Relaxed surfaces of ZnTi6N4 (Cmcm)

Miller indices refer to the conventional cell with roughly a = 3.1 Å, b = 10.3 Å, c = 16.0 Å. A slab's termination, or an adsorbate's site, needn't be the most stable one. Unless it was free, the lattice is the bulk crystal's, which may come from another functional.

A (012) slab (32 N, 48 Ti and 8 Zn atoms), relaxed in r2SCAN+rVV10:
88
Lattice="3.0502 0 0 0 25.7857 0 0 0 28.567" pbc="T T F"
Ti 0 19.533 7.401
Ti 1.525 17.177 7.478
Ti 0 23.513 8.154
N 1.525 15.433 8.344
Zn 1.525 21.366 8.409
N 1.525 24.764 8.487
N 0 17.98 8.612
Ti 0 0.323 9.158
N 1.525 1.842 9.33
Ti 1.525 13.725 9.299
Ti 0 16.148 9.586
Ti 0 3.216 9.824
Ti 1.525 18.657 9.961
N 1.525 4.678 10.088
Zn 1.525 10.929 10.145
Ti 1.525 23.742 10.433
N 0 14.224 10.508
Ti 0 6.066 10.563
Ti 0 21.301 10.553
N 1.525 7.543 10.691
N 1.525 16.853 10.952
Ti 0 8.819 11.052
N 0 19.435 11.304
Ti 1.525 1.448 11.362
Ti 0 12.445 11.661
Ti 1.525 14.961 11.662
N 1.525 22.054 11.714
N 0 2.764 11.788
Zn 0 25.236 11.792
Ti 1.525 4.16 12.178
Ti 0 17.608 12.283
N 0 5.698 12.49
Ti 1.525 20.157 12.655
Ti 1.525 7.2 12.841
N 0 8.683 13.078
Ti 0 22.665 13.083
Ti 1.525 10.184 13.439
N 0 11.635 13.622
N 1.525 18.239 13.596
Ti 0 1.868 13.695
Zn 0 14.958 13.699
Ti 1.525 25.237 13.851
N 0 20.865 14.038
Ti 1.525 12.925 14.07
Ti 0 5.523 14.497
N 1.525 23.369 14.529
Ti 0 18.997 14.716
Zn 1.525 3.491 14.868
N 1.525 6.814 14.945
Ti 1.525 16.58 14.872
N 0 0.21 14.971
Ti 0 8.264 15.128
N 1.525 9.766 15.489
Ti 1.525 21.569 15.484
Ti 0 11.249 15.726
Ti 0 24.077 15.912
N 1.525 12.75 16.077
Ti 1.525 0.841 16.284
Ti 0 14.289 16.389
N 1.525 15.684 16.779
Zn 1.525 18.998 16.775
Ti 0 3.488 16.905
Ti 1.525 6.004 16.906
N 0 22.18 16.853
Ti 0 17 17.205
N 1.525 24.799 17.263
Ti 1.525 9.63 17.515
N 0 1.595 17.615
N 0 10.906 17.876
Ti 1.525 12.382 18.004
Ti 1.525 22.933 18.014
N 1.525 4.224 18.059
Ti 0 20.492 18.134
Zn 0 7.519 18.422
N 0 13.771 18.479
Ti 0 25.577 18.606
Ti 1.525 15.232 18.743
Ti 1.525 2.3 18.981
N 0 16.606 19.237
Ti 0 4.723 19.268
Ti 1.525 18.125 19.409
N 1.525 0.468 19.955
N 0 19.47 20.08
N 0 3.015 20.223
Zn 0 22.868 20.158
Ti 1.525 20.721 20.413
Ti 0 1.271 21.089
Ti 1.525 24.701 21.166

A (132) slab (40 N, 60 Ti and 10 Zn atoms), relaxed in r2SCAN+rVV10:
110
Lattice="6.8451 0 0 -2.7677 16.4537 0 0 0 26.4198" pbc="T T F"
Ti 3.874 4.393 7.476
N 2.047 4.843 7.794
Ti 0.11 5.248 8.33
N 4.815 5.801 8.458
Zn 4.013 2.131 8.583
Zn 1.674 10.538 8.641
Ti 2.003 0.575 8.711
Ti -0.852 10.812 8.732
N 0.053 0.153 8.789
N -1.314 12.678 8.837
N 2.745 14.006 8.882
N 0.054 15.277 8.861
Ti 2.804 6.299 9.045
Ti 3.54 12.23 9.049
Ti 2.137 15.919 9.019
Ti 6.469 2.124 9.085
Ti 0.688 13.396 9.063
Ti -1.999 14.626 9.054
N 0.683 6.849 9.255
Ti 2.052 3.643 9.463
Ti 5.41 7.338 9.656
N 0.05 4.01 9.912
N 3.444 8.009 9.928
Ti 4.861 4.573 10.327
Ti 1.462 8.362 10.256
Ti 3.84 9.874 10.565
N 2.79 5.138 10.699
Ti -0.002 0.035 10.931
Zn 1.966 1.614 11.042
Zn -0.535 9.804 11.013
N 2.081 15.979 11.03
Ti 0.749 5.679 11.06
Ti 1.48 11.429 11.126
N 3.47 11.966 11.062
Ti -1.376 12.65 11.079
N 0.705 13.326 11.082
Ti 2.774 13.974 11.083
N -1.995 14.629 11.094
Ti 0.048 15.319 11.088
Ti 4.471 1.582 11.156
N 5.499 6.251 11.385
Ti -0.028 3.083 11.73
Ti 3.411 6.819 11.778
N 4.834 3.413 12.095
N 1.425 7.399 12.121
Ti 2.829 3.989 12.496
Ti -0.548 7.718 12.526
N 0.763 4.542 12.865
Ti 1.79 9.259 12.97
Ti 2 15.835 13.035
Zn 4.313 9.216 13.077
Ti 5.535 5.099 13.21
N 1.428 11.307 13.194
Ti 3.427 12.003 13.156
N -1.341 12.663 13.204
Ti 0.729 13.325 13.21
N 2.799 13.987 13.216
N 0.03 15.344 13.226
Zn -0.087 0.981 13.343
Ti -1.97 14.648 13.263
Ti 2.435 0.938 13.45
Ti -0.542 10.816 13.384
N 3.462 5.656 13.555
Ti 4.773 2.479 13.894
Ti 1.397 6.208 13.924
N 2.801 2.798 14.299
N -0.609 6.784 14.325
Ti 0.815 3.378 14.642
Ti 4.253 7.115 14.69
N 5.572 3.946 15.034
Ti -0.245 8.615 15.264
Ti 1.41 11.332 15.332
N 3.453 12.022 15.326
Ti -1.316 12.676 15.337
N 0.753 13.324 15.338
Ti 2.834 14.001 15.341
Ti -0.022 15.222 15.294
Zn 4.76 0.393 15.407
Ti 3.476 4.518 15.36
Zn 2.259 8.583 15.378
N -0.624 10.672 15.39
N -2.012 14.685 15.358
Ti 4.227 10.162 15.489
N 1.436 5.059 15.721
Ti 0.385 0.323 15.855
Ti -0.635 5.624 16.093
Ti 2.763 1.835 16.164
N 0.781 2.189 16.492
N 4.175 6.188 16.508
Ti 5.66 2.859 16.764
Ti 2.173 6.555 16.956
N 3.543 3.348 17.164
Ti 4.602 8.073 17.335
Ti 1.421 3.898 17.375
Ti -0.679 10.732 17.401
Ti 3.457 12.025 17.366
Ti 0.77 13.255 17.357
Ti -2.082 14.42 17.371
N -1.287 12.645 17.538
N 4.173 10.044 17.63
N 1.404 11.373 17.559
N 2.772 13.973 17.583
Ti 2.223 9.622 17.709
Ti 2.309 15.839 17.688
Zn 0.212 8.066 17.836
Zn -0.216 16.113 17.779
N -0.589 4.396 17.961
Ti 4.115 4.949 18.09
N 2.179 5.354 18.625
Ti 0.352 5.804 18.944

A (131) slab (40 N, 60 Ti and 10 Zn atoms), relaxed in r2SCAN+rVV10 with the first 43 atoms held:
110
Lattice="6.8451 0 0 2.0387 15.9776 0 0 0 26.6116" pbc="T T F"
Ti 2.768 7.183 11.313
N 7.547 7.774 11.594
Zn 3.993 3.113 11.842
Ti 2.021 1.47 11.887
Ti 5.463 8.372 11.859
N 6.88 1.018 12.09
Ti 6.515 3.083 12.055
Ti 4.879 0.328 12.246
N 3.462 8.991 12.202
Ti 2.021 4.677 12.347
N 4.834 15.657 12.332
Ti 2.768 15.011 12.436
Ti 1.475 9.368 12.524
N 7.547 14.365 12.539
Ti 5.463 13.717 12.626
N 6.88 5.054 12.669
Ti 3.827 10.962 12.817
N 3.462 13.027 12.781
Ti 4.879 5.673 13.012
Zn 6.348 10.931 13.03
Ti 8.321 12.574 12.984
N 2.795 6.27 13.278
Ti 7.574 6.861 13.559
N 5.508 7.452 13.839
Ti 6.828 1.148 14.133
Zn 1.954 2.791 14.087
Ti 3.424 8.05 14.105
N 4.841 0.696 14.336
Ti 4.476 2.76 14.3
N 1.423 8.668 14.448
Ti 2.84 0.005 14.491
Ti 6.828 4.355 14.593
N 2.795 15.335 14.578
Ti 7.574 14.689 14.681
Ti 6.282 9.046 14.77
N 5.508 14.043 14.785
N 4.841 4.732 14.915
Ti 3.424 13.395 14.871
N 8.268 12.705 15.027
Ti 1.788 10.64 15.062
Ti 6.282 12.252 15.23
Ti 2.84 5.351 15.258
Zn 4.31 10.609 15.276
Zn 1.106 3.802 7.191
Ti 6.048 2.065 7.433
N 4.102 1.688 7.541
Ti 3.665 3.732 7.643
N 0.05 0.358 7.817
Ti 2.139 1.025 7.895
Ti 6.045 5.401 7.91
N 4.777 15.077 8.042
N 4.094 5.721 8.127
Ti 6.878 15.712 8.111
N 7.565 13.759 8.202
Ti 2.73 14.503 8.318
Zn 3.68 11.645 8.356
Ti 8 11.897 8.354
Ti 5.572 13.344 8.499
Ti 2.134 6.28 8.647
N 6.883 6.94 8.761
Ti 4.822 7.454 9.209
N 2.744 8.06 9.343
Zn 6.082 3.462 9.542
Ti 4.094 1.839 9.669
Ti 1.751 3.428 9.737
Ti 7.476 8.597 9.722
N 2.091 1.358 9.875
N 5.495 9.277 9.912
Ti 6.903 0.716 10.017
N 4.856 0.022 10.132
Ti 4.089 4.971 10.122
Ti 3.516 9.668 10.196
Ti 4.82 15.352 10.221
Ti 5.885 11.215 10.35
N 2.749 14.713 10.327
N 2.085 5.374 10.445
Ti 7.506 14.039 10.423
N 5.512 13.364 10.538
Ti 3.528 12.855 10.694
Ti 6.906 5.965 10.766
Zn 1.527 11.235 10.752
N 4.844 6.592 11.063
N 0.764 5.968 15.512
Ti 5.516 6.559 15.782
N 3.472 7.155 16.062
Ti 4.764 0.807 16.388
Ti 1.401 7.771 16.359
Ti 2.392 2.416 16.562
Zn 6.749 2.425 16.569
Ti 2.855 15.613 16.587
N 2.796 0.402 16.672
N 6.214 8.382 16.702
Ti 4.77 4.012 16.826
Ti 5.503 14.384 16.795
N 7.604 15.025 16.835
Ti 8.22 13.098 17
Ti 4.212 8.781 17.09
N 3.457 13.754 17.07
N 2.798 4.307 17.229
Ti 0.842 5.103 17.347
Ti 6.634 10.386 17.272
N 6.225 12.416 17.334
Ti 4.273 12.015 17.439
N 5.584 5.59 17.714
Zn 2.276 10.446 17.696
Ti 3.446 6.18 17.85
N 1.442 6.771 18.363
Ti 6.156 7.329 18.412
N 4.202 7.793 18.89
Ti 2.379 8.321 19.116

A (133) slab (40 N, 60 Ti and 10 Zn atoms), relaxed in r2SCAN+rVV10 with the first 45 atoms held:
110
Lattice="6.8451 0 0 -0.7289 17.218 0 0 0 26.5147" pbc="T T F"
Ti 0.729 4.573 11.173
Ti -0.018 1.884 11.518
Ti 3.827 8.726 11.527
N 5.508 5.071 11.599
Zn 6.348 8.641 11.725
N 4.841 2.164 11.927
Ti 3.424 5.578 12.011
N 3.462 10.728 12.031
Ti 1.475 10.238 12.109
Ti 5.463 11.435 12.061
N 0.702 12.083 12.147
Ti 2.768 12.734 12.215
N 4.834 13.385 12.284
Ti 4.06 15.229 12.321
Ti 2.84 2.672 12.42
Ti 0.072 14.033 12.37
N 2.074 14.74 12.399
N 1.423 6.086 12.503
Zn 6.032 16.827 12.706
N 0.756 3.179 12.832
Ti 6.282 6.366 12.913
Ti 1.708 16.742 12.904
Ti 5.535 3.676 13.257
Ti 4.789 0.987 13.602
Ti 1.788 7.829 13.611
N 3.469 4.174 13.683
Zn 4.31 7.744 13.809
N 2.802 1.267 14.011
Ti 1.386 4.681 14.095
N 1.423 9.831 14.115
Ti 3.424 10.538 14.145
Ti 6.282 9.342 14.193
N 5.508 11.186 14.23
Ti 0.729 11.837 14.299
N 2.795 12.488 14.368
Ti 2.021 14.333 14.405
Ti 0.801 1.775 14.504
Ti 4.879 13.136 14.454
N 0.035 13.843 14.483
N 6.229 5.189 14.587
Zn 3.993 15.93 14.79
N 5.562 2.282 14.916
Ti 4.243 5.469 14.997
Ti -0.331 15.845 14.988
Ti 3.497 2.78 15.341
Ti 3.944 3.661 7.564
N 2.084 4.106 7.871
Zn 3.791 1.113 8.306
Ti 0.136 4.5 8.426
N 4.826 5.024 8.656
Ti 6.331 1.518 8.761
Ti 2.82 5.448 9.274
Ti 2.063 2.769 9.42
Zn 1.595 9.65 9.5
N 0.704 5.967 9.554
Ti 5.932 9.838 9.556
N 0.048 3.082 9.862
N 5.505 11.684 9.861
Ti 5.403 6.403 10.043
N 2.726 13.006 10.031
Ti 3.513 11.213 10.054
Ti 0.676 12.385 10.142
N 0.021 14.286 10.152
Ti 6.009 16.067 10.213
Zn 1.942 0.38 10.327
Ti 4.824 13.598 10.259
N 4.094 15.583 10.311
Ti 4.855 3.567 10.357
N 3.463 7.017 10.433
Ti 2.102 14.901 10.396
Ti 4.49 0.418 10.734
N 2.788 4.066 10.778
Ti 1.482 7.301 10.783
Ti 2.754 0.066 15.727
N 1.439 3.298 15.753
Ti -0.261 6.893 15.761
Zn 2.257 6.843 15.899
N 0.767 0.34 16.084
Ti 6.202 3.811 16.195
Ti 4.238 8.403 16.234
N 6.223 8.939 16.178
Ti 1.409 9.591 16.198
N 3.458 10.276 16.253
Ti 5.504 10.959 16.366
N 0.752 11.574 16.431
Ti 5.669 0.969 16.482
Ti 2.825 12.227 16.521
Ti -0.042 13.419 16.489
N 4.811 12.933 16.576
N 4.173 4.317 16.691
N 3.536 1.401 16.96
Zn 1.989 14.936 17.005
Ti 4.577 14.852 16.994
Ti 1.419 1.908 17.238
Ti 2.17 4.608 17.167
Ti 4.607 6.091 17.765
N 6.257 2.336 17.883
Ti 4.114 2.866 18.084
Zn 0.226 6.028 18.235
Ti 6.161 8.781 18.18
Ti 2.229 7.585 18.332
N 4.188 8.005 18.347
Ti 3.482 10.001 18.266
N 1.402 9.368 18.393
Ti 0.894 11.264 18.417
N 5.546 10.705 18.528
N 2.79 11.871 18.642
Ti 4.643 12.451 18.574
N 2.174 3.202 18.663
Ti 0.349 3.617 19.03

A (025) slab (32 N, 48 Ti and 8 Zn atoms), relaxed in r2SCAN+rVV10 with the first 36 atoms held:
88
Lattice="3.0502 0 0 1.5251 29.9701 0 0 0 27.5437" pbc="T T F"
N 3.05 10.326 11.512
Zn 3.05 16.612 11.498
N 3.05 27.752 11.509
Ti 1.525 11.874 11.733
N 3.05 13.344 11.868
Ti 3.05 20.704 12.133
Ti 1.525 14.669 12.198
Ti 1.525 23.373 12.52
Ti 1.525 18.328 12.564
Ti 3.05 25.949 12.644
Ti 3.05 3.6 12.724
Ti 1.525 28.524 12.768
Ti 3.05 7.258 13.089
Ti 1.525 1.224 13.154
N 1.525 8.583 13.42
Ti 3.05 10.054 13.555
Zn 1.525 5.315 13.789
N 1.525 11.601 13.776
N 3.05 24.145 13.778
N 1.525 26.814 13.917
Ti 3.05 13.126 13.987
N 3.05 29.408 14.057
N 3.05 2.107 14.196
N 1.525 14.651 14.199
Zn 1.525 20.937 14.185
Ti 3.05 16.199 14.42
N 1.525 17.669 14.555
Ti 1.525 25.029 14.82
Ti 3.05 18.994 14.885
Ti 3.05 27.698 15.207
Ti 3.05 0.303 15.331
Ti 3.05 22.652 15.251
Ti 1.525 7.925 15.41
Ti 1.525 2.879 15.454
Ti 3.05 5.548 15.841
Ti 1.525 11.583 15.776
Ti 1.525 24.796 7.454
Ti 3.05 22.452 7.775
Ti 1.525 28.806 7.768
N 1.525 0.124 7.937
Zn 3.05 26.71 8.299
Ti 3.05 1.544 8.414
N 1.525 3.089 8.402
Ti 3.05 4.519 8.735
N 1.525 6.018 8.837
Zn 1.525 12.339 8.778
N 3.05 20.801 8.814
N 1.525 23.376 8.816
Ti 3.05 7.464 9.165
N 1.525 8.958 9.184
Ti 3.05 10.276 9.479
Ti 3.05 14.036 10.003
Ti 3.05 19.208 9.955
Ti 1.525 21.649 9.965
Ti 3.05 29.283 10.001
Ti 3.05 24.189 10.089
Ti 1.525 26.875 10.437
Ti 1.525 2.923 10.464
N 3.05 4.277 10.73
Ti 1.525 5.706 10.964
Zn 3.05 0.986 11.121
N 3.05 7.28 11.1
N 1.525 19.843 11.092
Ti 1.525 8.816 11.346
N 3.05 22.507 11.256
N 1.525 25.093 11.362
N 3.05 12.917 16.115
Ti 1.525 14.407 16.149
N 3.05 15.883 16.483
N 1.525 28.506 16.473
N 1.525 1.16 16.608
Ti 1.525 17.408 16.582
N 3.05 3.723 16.71
Zn 3.05 9.573 16.801
N 1.525 6.399 16.887
N 3.05 18.834 16.927
Ti 1.525 20.393 16.894
Zn 3.05 25.164 16.942
N 3.05 21.815 17.341
Ti 1.525 23.101 17.503
Ti 3.05 29.376 17.563
Ti 1.525 27.033 17.813
Ti 3.05 2.083 17.875
Ti 1.525 4.596 17.968
Ti 3.05 7.014 18.034
N 1.525 2.801 19.176
N 3.05 5.393 19.176
Ti 3.05 3.725 20.075

A (110) slab (32 N, 48 Ti and 8 Zn atoms), relaxed in r2SCAN+rVV10:
88
Lattice="5.315 0 0 0 15.8157 0 0 0 26.1771" pbc="T T F"
Ti 5.268 2.225 7.442
Ti 5.268 5.683 7.442
N 0.793 0.531 7.746
N 0.793 7.377 7.746
Zn 2.772 11.862 7.944
Ti 1.561 9.136 8.153
Ti 1.561 14.588 8.153
Ti 3.148 3.954 8.318
N 3.619 1.907 8.411
N 3.619 6.001 8.411
Ti 4.506 0.013 8.882
Ti 4.506 7.895 8.882
Zn 0.764 3.954 9.045
N 5.307 9.834 8.975
N 5.307 13.889 8.975
Ti 0.488 11.862 9.072
Ti 1.899 1.312 9.476
Ti 1.899 6.595 9.476
N 2.63 8.54 9.74
N 2.63 15.183 9.74
Ti 3.647 10.306 9.968
Ti 3.647 13.417 9.968
Ti 4.421 2.384 10.311
Ti 4.421 5.524 10.311
N 0.048 0.631 10.618
N 0.048 7.277 10.618
Ti 0.841 9.162 10.873
Ti 0.841 14.561 10.873
Ti 2.21 3.954 11.165
Zn 1.949 11.862 11.159
N 2.692 1.928 11.353
N 2.692 5.98 11.353
Ti 3.507 7.922 11.591
Ti 3.507 15.801 11.591
N 4.423 9.826 11.872
N 4.423 13.897 11.872
Ti 4.889 11.862 11.985
Zn 5.186 3.954 12.182
Ti 0.959 1.259 12.455
Ti 0.959 6.649 12.455
N 1.784 8.535 12.702
N 1.784 15.188 12.702
Ti 2.773 10.249 12.989
Ti 2.773 13.474 12.989
Ti 3.48 2.342 13.188
Ti 3.48 5.566 13.188
N 4.469 0.628 13.476
N 4.469 7.28 13.476
Ti 5.295 9.166 13.722
Ti 5.295 14.557 13.722
Zn 1.068 11.862 13.995
Ti 1.365 3.954 14.192
N 1.83 1.918 14.305
N 1.83 5.99 14.305
Ti 2.746 0.014 14.586
Ti 2.746 7.894 14.586
N 3.562 9.835 14.824
N 3.562 13.888 14.824
Zn 4.304 3.954 15.018
Ti 4.044 11.862 15.012
Ti 0.098 1.254 15.304
Ti 0.098 6.654 15.304
N 0.891 8.539 15.559
N 0.891 15.184 15.559
Ti 1.833 10.292 15.866
Ti 1.833 13.432 15.866
Ti 2.607 2.398 16.21
Ti 2.607 5.51 16.21
N 3.624 0.632 16.437
N 3.624 7.275 16.437
Ti 4.355 9.22 16.701
Ti 4.355 14.503 16.701
Ti 0.45 3.954 17.105
Zn 0.175 11.862 17.132
N 0.947 1.926 17.202
N 0.947 5.982 17.202
Ti 1.748 7.92 17.295
Ti 1.748 15.803 17.295
N 2.635 9.815 17.766
N 2.635 13.909 17.766
Ti 3.106 11.862 17.86
Ti 4.693 1.228 18.025
Ti 4.693 6.68 18.025
Zn 3.482 3.954 18.233
N 0.146 8.439 18.432
N 0.146 15.284 18.432
Ti 0.986 10.133 18.735
Ti 0.986 13.591 18.735
